Relaxed structures: P63/mmc Zr3Al3C5(0001) on Im-3m W(111)

7 cells of Zr3Al3C5(0001) on 4 of W(111), with [41-50] along [10-1]; the film is strained by +1.0% and +1.0% in the plane and −0.4% along its normal. The learned potential PET-MAD placed the film on the substrate, for up to three pairs of terminations. DFT then relaxed up to 6 Å on each side of the interface, with the rest of the substrate held and the rest of the film rigid, and the same atoms of each slab alone.

The interface (21 Al, 35 C, 52 W and 21 Zr atoms), relaxed in r2SCAN+rVV10:
129
Lattice="8.9346 0 0 -4.4673 7.7376 0 0 0 38.4" pbc="T T F"
W -2.229 3.865 7.111
W 2.238 3.865 7.111
W -4.463 7.734 7.111
W 0.005 7.734 7.111
W 2.24 1.286 7.841
W 6.708 1.286 7.841
W 0.007 5.154 7.841
W 4.474 5.154 7.841
W 0.004 2.573 8.628
W 4.471 2.573 8.628
W -2.229 6.442 8.628
W 2.238 6.442 8.628
W -2.23 3.867 9.598
W 2.238 3.867 9.598
W -4.463 7.735 9.598
W 0.004 7.735 9.598
W 2.237 1.288 10.514
W 6.704 1.288 10.514
W 0.003 5.157 10.514
W 4.47 5.157 10.514
W 0.002 2.579 11.424
W 4.469 2.579 11.424
W -2.232 6.447 11.424
W 2.235 6.447 11.424
W 0 0 12.347
W 4.467 0 12.347
W -2.234 3.869 12.347
W 2.234 3.869 12.347
W 2.234 1.288 13.253
W 6.706 1.292 13.278
W 0.004 5.158 13.277
W 4.469 5.158 13.275
W -2.215 6.449 14.149
W 0 2.569 14.156
W 4.469 2.587 14.153
W 2.239 6.45 14.177
W 4.475 0.018 15.07
W -2.225 3.871 15.07
W 2.223 3.866 15.071
W -4.455 7.725 15.073
W 2.251 1.283 15.971
W 6.717 1.251 16.015
W 0.046 5.173 16.015
W 4.451 5.178 16.013
W -0.022 2.511 16.828
W 4.436 2.641 16.824
W -2.145 6.452 16.819
W 2.239 6.449 16.904
W 6.704 3.857 17.588
W 4.399 0.302 17.88
W 2.038 3.674 17.863
W -4.138 7.664 17.875
Al 7.026 0.413 19.006
Al 3.528 5.398 19.039
Al 0.706 5.91 19.054
Al 2.248 1.332 19.188
Al 5.276 2.536 19.411
Al -0.308 3.37 19.402
Al -2.674 5.824 19.398
C 4.133 0.922 19.936
C 1.663 3.178 19.929
C -3.513 7.635 19.934
C 7.197 2.094 20.147
C 4.894 4.406 20.17
C -0.861 5.259 20.181
C 2.258 6.492 20.332
Zr 6.075 0.569 21.632
Zr 0.33 1.662 21.6
Zr 3.507 2.848 21.605
Zr -2.209 3.915 21.631
Zr 4.158 6.156 21.639
Zr -1.52 7.23 21.596
Zr 1.013 5.023 21.66
C 2.265 1.335 22.85
C 7.996 0.247 22.895
C 5.412 2.452 22.898
C -0.281 3.503 22.895
C 2.917 4.654 22.894
C -2.816 5.784 22.899
C 0.339 6.847 22.899
Zr 4.167 0.973 24.256
Zr 7.361 2.074 24.268
Zr 1.621 3.17 24.265
Zr 4.815 4.286 24.268
Zr -0.933 5.39 24.271
Zr 2.26 6.5 24.284
Zr -3.48 7.598 24.256
C 6.091 0.596 25.654
C 0.348 1.701 25.654
C 3.539 2.807 25.654
C -2.205 3.912 25.654
C 0.986 5.018 25.654
C 4.177 6.123 25.654
C -1.567 7.228 25.654
Zr 8.006 0.228 26.899
Zr 2.263 1.333 26.899
Zr 5.454 2.438 26.899
Zr -0.29 3.544 26.899
Zr 2.901 4.649 26.899
Zr -2.843 5.755 26.899
Zr 0.348 6.86 26.899
C 4.176 0.965 28.32
C 7.367 2.071 28.32
C 1.623 3.176 28.32
C 4.814 4.282 28.32
C -0.929 5.387 28.32
C 2.262 6.492 28.32
C -3.482 7.598 28.32
Al 6.09 0.598 29.193
Al 0.346 1.703 29.193
Al 3.537 2.808 29.193
Al -2.206 3.914 29.193
Al 0.985 5.019 29.193
Al 4.175 6.124 29.193
Al -1.568 7.23 29.193
C 6.092 0.592 31.159
C 0.348 1.697 31.159
C 3.539 2.803 31.159
C -2.204 3.908 31.159
C 0.986 5.013 31.159
C 4.177 6.119 31.159
C -1.566 7.224 31.159
Al 4.177 0.961 31.348
Al 7.368 2.066 31.348
Al 1.624 3.172 31.348
Al 4.815 4.277 31.348
Al -0.929 5.383 31.348
Al 2.262 6.488 31.348
Al -3.482 7.593 31.348

The strained slab of P63/mmc Zr3Al3C5(0001) alone (21 Al, 35 C and 21 Zr atoms), relaxed in r2SCAN+rVV10:
77
Lattice="8.9346 0 0 -4.4673 7.7376 0 0 0 25.6" pbc="T T F"
Al 8.042 0.3 6.845
Al 2.298 1.405 6.845
Al 5.489 2.511 6.845
Al -0.254 3.616 6.845
Al 2.936 4.722 6.845
Al -2.807 5.827 6.845
Al 0.383 6.932 6.845
C 4.212 1.036 7.335
C 7.403 2.142 7.334
C 1.66 3.246 7.334
C 4.85 4.352 7.334
C -0.894 5.457 7.334
C 2.297 6.563 7.334
C -3.447 7.668 7.335
Zr 6.127 0.672 9.07
Zr 0.384 1.778 9.07
Zr 3.575 2.883 9.07
Zr -2.169 3.988 9.07
Zr 1.022 5.094 9.07
Zr 4.213 6.199 9.07
Zr -1.531 7.305 9.07
C 8.043 0.304 10.267
C 2.3 1.409 10.267
C 5.49 2.514 10.267
C -0.253 3.62 10.267
C 2.938 4.725 10.267
C -2.806 5.83 10.267
C 0.385 6.936 10.267
Zr 4.213 1.042 11.663
Zr 7.404 2.148 11.663
Zr 1.66 3.253 11.663
Zr 4.851 4.359 11.663
Zr -0.893 5.464 11.663
Zr 2.298 6.569 11.663
Zr -3.445 7.675 11.663
C 6.133 0.663 13.044
C 0.39 1.769 13.044
C 3.58 2.874 13.044
C -2.163 3.979 13.044
C 1.028 5.085 13.044
C 4.219 6.19 13.044
C -1.525 7.295 13.044
Zr 8.048 0.295 14.289
Zr 2.304 1.4 14.289
Zr 5.495 2.506 14.289
Zr -0.248 3.611 14.289
Zr 2.942 4.716 14.289
Zr -2.801 5.822 14.289
Zr 0.39 6.927 14.289
C 4.218 1.033 15.71
C 7.409 2.138 15.71
C 1.665 3.243 15.71
C 4.856 4.349 15.71
C -0.888 5.454 15.71
C 2.303 6.56 15.71
C -3.441 7.665 15.71
Al 6.132 0.665 16.583
Al 0.388 1.77 16.583
Al 3.579 2.876 16.583
Al -2.165 3.981 16.583
Al 1.026 5.086 16.583
Al 4.217 6.192 16.583
Al -1.527 7.297 16.583
C 6.134 0.659 18.549
C 0.39 1.764 18.549
C 3.581 2.87 18.549
C -2.163 3.975 18.549
C 1.028 5.08 18.549
C 4.219 6.186 18.549
C -1.525 7.291 18.549
Al 4.218 1.028 18.738
Al 7.409 2.134 18.738
Al 1.666 3.239 18.738
Al 4.856 4.344 18.738
Al -0.887 5.45 18.738
Al 2.304 6.555 18.738
Al -3.44 7.66 18.738

The interface (21 Al, 35 C, 52 W and 21 Zr atoms), relaxed in r2SCAN+rVV10:
129
Lattice="8.9346 0 0 -4.4673 7.7376 0 0 0 38.4" pbc="T T F"
W -2.229 3.865 7.159
W 2.238 3.865 7.159
W -4.463 7.734 7.159
W 0.005 7.734 7.159
W 2.24 1.286 7.89
W 6.708 1.286 7.89
W 0.007 5.154 7.89
W 4.474 5.154 7.89
W 0.004 2.573 8.677
W 4.471 2.573 8.677
W -2.229 6.442 8.677
W 2.238 6.442 8.677
W -2.23 3.867 9.647
W 2.238 3.867 9.647
W -4.463 7.735 9.647
W 0.004 7.735 9.647
W 2.237 1.288 10.563
W 6.704 1.288 10.563
W 0.003 5.157 10.563
W 4.47 5.157 10.563
W 0.002 2.579 11.473
W 4.469 2.579 11.473
W -2.232 6.447 11.473
W 2.235 6.447 11.473
W 0 0 12.396
W 4.467 0 12.396
W -2.234 3.869 12.396
W 2.234 3.869 12.396
W 2.239 1.279 13.33
W 6.701 1.287 13.312
W -0.005 5.159 13.33
W 4.472 5.166 13.327
W -0.002 2.572 14.204
W 4.476 2.574 14.202
W -2.233 6.445 14.229
W 2.233 6.454 14.203
W -0.007 0.018 15.138
W 2.236 3.868 15.075
W 6.685 3.856 15.137
W 0.018 7.731 15.14
W 6.71 1.289 16.029
W 0.009 5.13 16.049
W 4.452 5.159 16.043
W 2.256 1.294 16.052
W -2.239 6.445 16.904
W 4.466 2.522 16.979
W -0.052 2.606 16.984
W 2.278 6.476 16.982
W 2.239 3.861 17.692
W 0.106 0.101 17.796
W 6.56 3.898 17.791
W 0.048 7.588 17.798
Al 6.704 1.285 18.867
C 4.708 1.53 19.339
C -1.011 2.891 19.331
C 3.027 7.169 19.334
Al 0.923 2.318 19.469
Al 4.24 3.491 19.464
Al 1.564 5.78 19.463
C 1.388 0.464 19.708
C 2.244 3.866 19.676
C 5.612 4.823 19.708
C -0.276 6.302 19.71
Al 3.285 0.255 20.014
Al -1.404 4.763 20.008
Al 4.845 6.571 20.012
Al 4.872 1.691 21.536
Al -0.962 2.671 21.535
Al 2.804 7.234 21.535
Al 2.241 3.867 21.644
Al 1.439 0.592 21.688
Al 5.473 4.806 21.687
Al -0.195 6.191 21.688
C 3.47 0.268 22.202
C -1.49 4.594 22.2
C 4.738 6.727 22.201
C 6.706 1.286 22.305
C 0.918 2.417 22.321
C 4.154 3.444 22.328
C 1.645 5.733 22.326
Zr -0.346 0.934 23.902
Zr 2.88 2.031 23.865
Zr 6.063 3.098 23.902
Zr 0.32 4.227 23.865
Zr 3.501 5.345 23.864
Zr -2.235 6.446 23.876
Zr 0.982 7.568 23.902
C 1.596 0.549 25.098
C 4.787 1.655 25.098
C -0.957 2.76 25.098
C 2.234 3.865 25.098
C 5.425 4.971 25.098
C -0.319 6.076 25.098
C 2.872 7.182 25.098
Zr 3.511 0.18 26.476
Zr 6.702 1.286 26.476
Zr 0.958 2.391 26.476
Zr 4.149 3.496 26.476
Zr -1.595 4.602 26.476
Zr 1.596 5.707 26.476
Zr 4.787 6.813 26.476
C -0.319 0.915 27.869
C 2.872 2.021 27.869
C 6.063 3.126 27.869
C 0.319 4.232 27.869
C 3.51 5.337 27.869
C -2.233 6.442 27.869
C 0.958 7.548 27.869
Zr 1.595 0.548 29.065
Zr 4.786 1.653 29.065
Zr -0.957 2.759 29.065
Zr 2.234 3.864 29.065
Zr 5.425 4.97 29.065
Zr -0.319 6.075 29.065
Zr 2.872 7.18 29.065
C 3.513 0.18 30.849
C 6.704 1.285 30.849
C 0.96 2.39 30.849
C 4.151 3.496 30.849
C -1.593 4.601 30.849
C 1.598 5.707 30.849
C 4.789 6.812 30.849
Al -0.318 0.918 31.269
Al 2.873 2.023 31.269
Al 6.064 3.129 31.269
Al 0.32 4.234 31.269
Al 3.511 5.339 31.269
Al -2.232 6.445 31.269
Al 0.959 7.55 31.269

The strained slab of P63/mmc Zr3Al3C5(0001) alone (21 Al, 35 C and 21 Zr atoms), relaxed in r2SCAN+rVV10:
77
Lattice="8.9346 0 0 -4.4673 7.7376 0 0 0 25.6" pbc="T T F"
Al 3.487 0.179 6.843
Al 6.678 1.284 6.843
Al 0.935 2.39 6.843
Al 4.126 3.495 6.843
Al -1.618 4.6 6.843
Al 1.573 5.706 6.843
Al 4.764 6.811 6.843
C 1.582 0.552 7.029
C 4.773 1.657 7.029
C -0.971 2.762 7.029
C 2.22 3.868 7.029
C 5.411 4.973 7.029
C -0.332 6.079 7.029
C 2.859 7.184 7.029
Al 1.586 0.554 8.996
Al 4.777 1.659 8.996
Al -0.967 2.765 8.996
Al 2.224 3.87 8.996
Al 5.415 4.975 8.996
Al -0.329 6.081 8.996
Al 2.862 7.186 8.996
C 3.498 0.189 9.874
C 6.689 1.294 9.874
C 0.945 2.4 9.874
C 4.136 3.505 9.874
C -1.607 4.611 9.874
C 1.584 5.716 9.874
C 4.774 6.821 9.874
Zr -0.318 0.912 11.29
Zr 2.872 2.017 11.29
Zr 6.063 3.123 11.29
Zr 0.32 4.228 11.29
Zr 3.511 5.334 11.29
Zr -2.233 6.439 11.29
Zr 0.958 7.544 11.29
C 1.591 0.551 12.593
C 4.782 1.656 12.593
C -0.962 2.762 12.593
C 2.229 3.867 12.593
C 5.42 4.972 12.593
C -0.323 6.078 12.593
C 2.868 7.183 12.593
Zr 3.506 0.182 13.971
Zr 6.697 1.287 13.971
Zr 0.953 2.393 13.971
Zr 4.144 3.498 13.971
Zr -1.599 4.603 13.971
Zr 1.592 5.709 13.971
Zr 4.782 6.814 13.971
C -0.323 0.917 15.364
C 2.868 2.022 15.364
C 6.058 3.128 15.364
C 0.315 4.233 15.364
C 3.506 5.338 15.364
C -2.238 6.444 15.364
C 0.953 7.549 15.364
Zr 1.591 0.55 16.56
Zr 4.782 1.655 16.56
Zr -0.962 2.76 16.56
Zr 2.229 3.866 16.56
Zr 5.42 4.971 16.56
Zr -0.324 6.077 16.56
Zr 2.867 7.182 16.56
C 3.508 0.181 18.344
C 6.699 1.287 18.344
C 0.955 2.392 18.344
C 4.146 3.497 18.344
C -1.597 4.603 18.344
C 1.593 5.708 18.344
C 4.784 6.813 18.344
Al -0.323 0.919 18.764
Al 2.868 2.025 18.764
Al 6.059 3.13 18.764
Al 0.316 4.235 18.764
Al 3.507 5.341 18.764
Al -2.237 6.446 18.764
Al 0.954 7.551 18.764
